Relaxed structures: P3221 SiO2(10-10) on F-43m ZnS(110)

3 cells of SiO2(10-10) on 4 of ZnS(110), with [0001] along [001]; the film is strained by +3.9% and −0.2% in the plane and −0.6% along its normal. The learned potential PET-MAD placed the film on the substrate, for up to three pairs of terminations. DFT then relaxed up to 6 Å on each side of the interface, with the rest of the substrate held and the rest of the film rigid, and the same atoms of each slab alone.

The strained slab of P3221 SiO2(10-10) alone (90 O and 45 Si atoms), relaxed in r2SCAN+rVV10:
135
Lattice="0 5.3705 0 -15.19 0 0 0 0 34.56" pbc="T T F"
O -10.263 4.64 6.908
O -4.339 5.144 7.068
O -13.584 0.067 7.531
O -11.206 2.15 7.554
O -0.704 3.475 7.581
O -5.947 2.951 7.693
Si -10.214 3.469 7.891
Si -4.627 3.975 8.005
Si -12.556 1.402 8.053
O -8.661 2.676 8.111
Si -14.347 4.099 8.136
Si -1.796 2.525 8.245
O -13.585 2.69 8.171
Si -7.196 2.209 8.278
O -3.3 2.912 8.255
O -1.46 1.159 9
O -6.88 0.944 9.181
O -12.143 0.819 9.479
O -10.413 4.072 9.484
O -5.014 4.366 9.574
O -14.928 4.516 9.602
Si -10.934 0.053 10.217
Si -5.836 0.205 10.223
Si -0.69 0.29 10.215
O -9.831 1.156 10.758
O -4.836 1.344 10.787
O -14.963 1.432 10.829
O -1.65 4.907 11.297
O -6.734 4.947 11.408
O -11.763 4.984 11.53
O -12.962 2.641 11.945
O -7.921 2.64 11.916
O -2.844 2.637 11.933
Si -9.388 1.925 12.13
Si -14.395 1.989 12.218
Si -4.307 1.965 12.177
Si -11.89 3.724 12.471
Si -6.827 3.724 12.471
Si -1.764 3.724 12.471
O -10.431 3.068 12.704
O -5.367 3.068 12.704
O -0.304 3.068 12.704
O -14.317 0.769 13.264
O -9.254 0.769 13.264
O -4.19 0.769 13.264
O -12.422 4.35 13.86
O -7.359 4.35 13.86
O -2.296 4.35 13.86
Si -13.373 0.161 14.423
Si -8.31 0.161 14.423
Si -3.247 0.161 14.423
O -12.429 1.347 14.987
O -7.366 1.347 14.987
O -2.303 1.347 14.987
O -14.315 4.92 15.581
O -9.252 4.92 15.581
O -4.188 4.92 15.581
O -10.432 2.624 16.147
O -5.368 2.624 16.147
O -0.305 2.624 16.147
Si -11.893 1.968 16.377
Si -6.829 1.968 16.377
Si -1.766 1.968 16.377
Si -14.422 3.724 16.666
Si -9.359 3.724 16.666
Si -4.296 3.724 16.666
O -12.962 3.068 16.899
O -7.899 3.068 16.899
O -2.836 3.068 16.899
O -11.785 0.769 17.459
O -6.722 0.769 17.459
O -1.659 0.769 17.459
O -14.954 4.35 18.055
O -9.891 4.35 18.055
O -4.827 4.35 18.055
Si -10.842 0.161 18.617
Si -5.778 0.161 18.617
Si -0.715 0.161 18.617
O -14.961 1.347 19.181
O -9.898 1.347 19.181
O -4.834 1.347 19.181
O -11.783 4.92 19.776
O -6.72 4.92 19.776
O -1.657 4.92 19.776
O -12.963 2.624 20.341
O -7.9 2.624 20.341
O -2.837 2.624 20.341
Si -14.424 1.968 20.571
Si -9.361 1.968 20.571
Si -4.298 1.968 20.571
Si -11.89 3.724 20.86
Si -6.827 3.724 20.86
Si -1.764 3.724 20.86
O -10.431 3.068 21.093
O -5.367 3.068 21.093
O -0.304 3.068 21.093
O -14.317 0.769 21.653
O -9.254 0.769 21.653
O -4.19 0.769 21.653
O -12.417 4.359 22.25
O -7.354 4.359 22.25
O -2.291 4.359 22.25
Si -13.357 0.179 22.806
Si -8.294 0.179 22.806
Si -3.23 0.179 22.806
O -12.42 1.377 23.362
O -7.357 1.377 23.362
O -2.294 1.377 23.362
O -14.285 4.973 23.992
O -9.222 4.973 23.992
O -4.159 4.973 23.992
O -10.545 2.778 24.57
O -5.481 2.778 24.57
O -0.418 2.778 24.57
Si -11.952 2.017 24.767
Si -6.889 2.017 24.767
Si -1.825 2.017 24.767
Si -14.47 3.798 25.09
Si -9.406 3.798 25.09
Si -4.343 3.798 25.09
O -13.082 3.019 25.32
O -8.019 3.019 25.32
O -2.955 3.019 25.32
O -11.726 0.791 25.819
O -6.663 0.791 25.819
O -1.6 0.791 25.819
O -14.91 4.503 26.48
O -9.847 4.503 26.48
O -4.784 4.503 26.48
Si -10.517 0.536 26.866
Si -5.453 0.536 26.866
Si -0.39 0.536 26.866
O -15.113 1.517 27.911
O -10.05 1.517 27.911
O -4.986 1.517 27.911

The interface (90 O, 40 S, 45 Si and 40 Zn atoms), relaxed in r2SCAN+rVV10:
215
Lattice="0 5.3705 0 -15.19 0 0 0 0 53.76" pbc="T T F"
S -11.394 4.121 7.444
S -7.597 4.121 7.444
S -3.799 4.121 7.444
S -0.002 4.121 7.444
Zn -13.294 3.067 8.009
Zn -9.497 3.067 8.009
Zn -5.699 3.067 8.009
Zn -1.902 3.067 8.009
Zn -15.188 5.366 9.384
Zn -11.391 5.366 9.384
Zn -7.593 5.366 9.384
Zn -3.796 5.366 9.384
S -13.29 1.343 9.486
S -9.493 1.343 9.486
S -5.695 1.343 9.486
S -1.898 1.343 9.486
S -11.391 4.047 11.343
S -7.594 4.047 11.343
S -3.796 4.047 11.343
S 0.001 4.047 11.343
Zn -13.29 2.696 11.392
Zn -9.493 2.696 11.392
Zn -5.695 2.696 11.392
Zn -1.898 2.696 11.392
Zn -11.393 0 13.263
Zn -7.595 0 13.263
Zn -3.798 0 13.263
Zn 0 0 13.263
S -13.291 1.343 13.263
S -9.494 1.343 13.263
S -5.696 1.343 13.263
S -1.899 1.343 13.263
Zn -13.291 2.685 15.161
Zn -9.494 2.685 15.161
Zn -5.696 2.685 15.161
Zn -1.899 2.685 15.161
S -11.393 4.028 15.161
S -7.595 4.028 15.161
S -3.798 4.028 15.161
S 0 4.028 15.161
Zn -11.393 0 17.06
Zn -7.595 0 17.06
Zn -3.798 0 17.06
Zn 0 0 17.06
S -13.291 1.343 17.06
S -9.494 1.343 17.06
S -5.696 1.343 17.06
S -1.899 1.343 17.06
Zn -13.291 2.685 18.959
Zn -9.494 2.685 18.959
Zn -5.696 2.685 18.959
Zn -1.899 2.685 18.959
S -11.393 4.028 18.959
S -7.595 4.028 18.959
S -3.798 4.028 18.959
S 0 4.028 18.959
Zn -11.436 0.007 20.837
Zn -7.62 0.023 20.805
S -9.514 1.319 20.807
S -5.682 1.333 20.84
Zn -3.752 0.026 20.852
S -13.319 1.358 20.907
S -1.874 1.379 20.907
Zn -15.174 5.338 20.896
Zn -5.636 2.808 22.613
S -11.419 3.962 22.642
S -7.633 3.96 22.64
Zn -9.586 2.578 22.761
Zn -1.879 2.728 22.828
S -15.155 4.049 22.839
S -3.771 4.126 22.815
Zn -13.278 2.621 22.908
Zn -7.751 0.228 24.139
S -5.904 1.519 24.534
Zn -11.24 5.133 24.627
S -9.547 1.321 24.651
S -2.071 1.34 24.759
Zn -4.157 5.296 24.834
S -13.151 1.26 24.886
Zn -0.053 5.291 24.886
O -11.309 3.657 25.808
O -0.398 3.763 25.935
O -5.06 4.062 25.96
Si -1.272 2.562 26.43
Si -5.917 2.808 26.361
Si -11.989 2.408 26.462
O -0.453 1.335 27.113
O -7.348 3.211 27.061
O -11.002 1.315 27.165
O -5.26 1.652 27.262
O -2.453 3.036 27.438
O -13 2.869 27.645
O -8.878 5.224 27.924
O -3.691 5.241 28.211
O -13.789 5.29 28.232
Si -10.304 0.502 28.373
Si -7.719 4.17 28.35
Si -5.101 0.612 28.477
Si -0.038 0.59 28.483
Si -2.58 4.147 28.617
Si -12.794 4.103 28.675
O -6.342 4.969 28.68
O -11.283 4.654 28.788
O -1.154 4.861 28.879
O -10.072 1.491 29.641
O -15.104 1.693 29.647
O -8.212 3.344 29.668
O -5.016 1.529 29.79
O -3.066 3.411 29.959
O -13.175 3.53 30.124
Si -9.046 2.29 30.611
Si -14.06 2.317 30.703
Si -3.94 2.284 30.705
O -13.067 1.166 31.245
O -2.903 1.178 31.25
O -7.999 1.224 31.256
O -14.948 2.982 31.846
O -9.884 2.982 31.846
O -4.821 2.982 31.846
O -11.064 5.278 32.412
O -6.001 5.278 32.412
O -0.938 5.278 32.412
Si -12.525 0.564 32.642
Si -7.462 0.564 32.642
Si -2.398 0.564 32.642
Si -15.055 4.178 32.931
Si -9.991 4.178 32.931
Si -4.928 4.178 32.931
O -13.595 4.834 33.164
O -8.531 4.834 33.164
O -3.468 4.834 33.164
O -12.418 1.763 33.724
O -7.354 1.763 33.724
O -2.291 1.763 33.724
O -10.523 3.552 34.32
O -5.46 3.552 34.32
O -0.397 3.552 34.32
Si -11.474 2.371 34.882
Si -6.411 2.371 34.882
Si -1.348 2.371 34.882
O -10.53 1.185 35.447
O -5.467 1.185 35.447
O -0.404 1.185 35.447
O -12.416 2.982 36.041
O -7.353 2.982 36.041
O -2.289 2.982 36.041
O -13.596 5.278 36.606
O -8.533 5.278 36.606
O -3.469 5.278 36.606
Si -15.057 0.564 36.837
Si -9.993 0.564 36.837
Si -4.93 0.564 36.837
Si -12.523 4.178 37.125
Si -7.46 4.178 37.125
Si -2.396 4.178 37.125
O -11.063 4.834 37.358
O -6 4.834 37.358
O -0.936 4.834 37.358
O -14.949 1.763 37.918
O -9.886 1.763 37.918
O -4.823 1.763 37.918
O -13.055 3.552 38.514
O -7.992 3.552 38.514
O -2.928 3.552 38.514
Si -14.006 2.371 39.077
Si -8.943 2.371 39.077
Si -3.879 2.371 39.077
O -13.062 1.185 39.641
O -7.999 1.185 39.641
O -2.935 1.185 39.641
O -14.948 2.982 40.235
O -9.884 2.982 40.235
O -4.821 2.982 40.235
O -11.064 5.278 40.801
O -6.001 5.278 40.801
O -0.938 5.278 40.801
Si -12.525 0.564 41.031
Si -7.462 0.564 41.031
Si -2.398 0.564 41.031
Si -15.055 4.17 41.323
Si -9.991 4.17 41.323
Si -4.928 4.17 41.323
O -13.601 4.845 41.571
O -8.538 4.845 41.571
O -3.475 4.845 41.571
O -12.439 1.783 42.098
O -7.376 1.783 42.098
O -2.312 1.783 42.098
O -10.485 3.489 42.7
O -5.422 3.489 42.7
O -0.359 3.489 42.7
Si -11.482 2.355 43.269
Si -6.419 2.355 43.269
Si -1.355 2.355 43.269
O -10.754 1.092 43.93
O -5.69 1.092 43.93
O -0.627 1.092 43.93
O -12.446 3.118 44.357
O -7.382 3.118 44.357
O -2.319 3.118 44.357
O -14.153 4.943 45.207
O -9.09 4.943 45.207
O -4.027 4.943 45.207
Si -12.707 4.383 45.252
Si -7.643 4.383 45.252
Si -2.58 4.383 45.252
Si -10.248 0.761 45.491
Si -5.185 0.761 45.491
Si -0.122 0.761 45.491
O -11.546 5.138 45.982
O -6.483 5.138 45.982
O -1.42 5.138 45.982
O -14.893 1.971 46.326
O -9.829 1.971 46.326
O -4.766 1.971 46.326

The strained slab of P3221 SiO2(10-10) alone (90 O and 45 Si atoms), relaxed in r2SCAN+rVV10:
135
Lattice="0 5.3705 0 -15.19 0 0 0 0 34.56" pbc="T T F"
O -10.772 3.663 7.071
O -5.424 3.871 7.372
O -0.196 3.933 7.578
Si -11.211 2.692 8.139
Si -6.016 2.787 8.239
Si -0.888 2.813 8.318
O -10.514 1.308 8.551
O -5.42 1.336 8.552
O -0.359 1.325 8.56
O -12.374 2.971 9.231
O -7.297 2.998 9.21
O -2.22 3.014 9.216
O -8.638 5.236 9.704
O -3.569 5.24 9.737
O -13.673 5.245 9.753
Si -15.087 0.608 9.935
Si -10.041 0.619 9.935
Si -4.973 0.623 9.933
Si -12.568 4.205 10.273
Si -7.519 4.226 10.26
Si -2.445 4.232 10.279
O -11.142 4.937 10.469
O -6.104 4.974 10.472
O -1.029 4.973 10.502
O -14.919 1.813 11.022
O -9.86 1.798 11.033
O -4.798 1.812 11.029
O -13.039 3.574 11.684
O -7.997 3.585 11.663
O -2.921 3.579 11.677
Si -13.992 2.38 12.215
Si -8.93 2.382 12.214
Si -3.866 2.381 12.216
O -13.062 1.182 12.778
O -7.991 1.192 12.778
O -2.934 1.185 12.777
O -14.947 2.976 13.372
O -9.884 2.976 13.372
O -4.821 2.976 13.372
O -11.064 5.272 13.938
O -6 5.272 13.938
O -0.937 5.272 13.938
Si -12.525 0.558 14.168
Si -7.461 0.558 14.168
Si -2.398 0.558 14.168
Si -15.054 4.173 14.457
Si -9.991 4.173 14.457
Si -4.928 4.173 14.457
O -13.594 4.828 14.69
O -8.531 4.828 14.69
O -3.468 4.828 14.69
O -12.417 1.757 15.25
O -7.354 1.757 15.25
O -2.291 1.757 15.25
O -10.523 3.547 15.846
O -5.46 3.547 15.846
O -0.396 3.547 15.846
Si -11.474 2.366 16.408
Si -6.411 2.366 16.408
Si -1.347 2.366 16.408
O -10.53 1.179 16.972
O -5.466 1.179 16.972
O -0.403 1.179 16.972
O -12.415 2.976 17.567
O -7.352 2.976 17.567
O -2.289 2.976 17.567
O -13.595 5.272 18.132
O -8.532 5.272 18.132
O -3.469 5.272 18.132
Si -15.056 0.558 18.362
Si -9.993 0.558 18.362
Si -4.93 0.558 18.362
Si -12.523 4.173 18.651
Si -7.459 4.173 18.651
Si -2.396 4.173 18.651
O -11.063 4.828 18.884
O -5.999 4.828 18.884
O -0.936 4.828 18.884
O -14.949 1.757 19.444
O -9.886 1.757 19.444
O -4.822 1.757 19.444
O -13.055 3.547 20.04
O -7.991 3.547 20.04
O -2.928 3.547 20.04
Si -14.005 2.366 20.603
Si -8.942 2.366 20.603
Si -3.879 2.366 20.603
O -13.061 1.179 21.167
O -7.998 1.179 21.167
O -2.935 1.179 21.167
O -14.947 2.976 21.761
O -9.884 2.976 21.761
O -4.82 2.976 21.761
O -11.064 5.272 22.326
O -6 5.272 22.326
O -0.937 5.272 22.326
Si -12.525 0.558 22.557
Si -7.461 0.558 22.557
Si -2.398 0.558 22.557
Si -15.054 4.165 22.849
Si -9.991 4.165 22.849
Si -4.927 4.165 22.849
O -13.601 4.84 23.097
O -8.538 4.84 23.097
O -3.474 4.84 23.097
O -12.439 1.777 23.624
O -7.375 1.777 23.624
O -2.312 1.777 23.624
O -10.485 3.483 24.226
O -5.421 3.483 24.226
O -0.358 3.483 24.226
Si -11.481 2.35 24.795
Si -6.418 2.35 24.795
Si -1.355 2.35 24.795
O -10.753 1.086 25.456
O -5.69 1.086 25.456
O -0.626 1.086 25.456
O -12.445 3.112 25.883
O -7.382 3.112 25.883
O -2.318 3.112 25.883
O -14.153 4.938 26.733
O -9.089 4.938 26.733
O -4.026 4.938 26.733
Si -12.706 4.377 26.778
Si -7.643 4.377 26.778
Si -2.579 4.377 26.778
Si -10.248 0.756 27.017
Si -5.184 0.756 27.017
Si -0.121 0.756 27.017
O -11.546 5.132 27.508
O -6.483 5.132 27.508
O -1.419 5.132 27.508
O -14.892 1.965 27.852
O -9.829 1.965 27.852
O -4.766 1.965 27.852
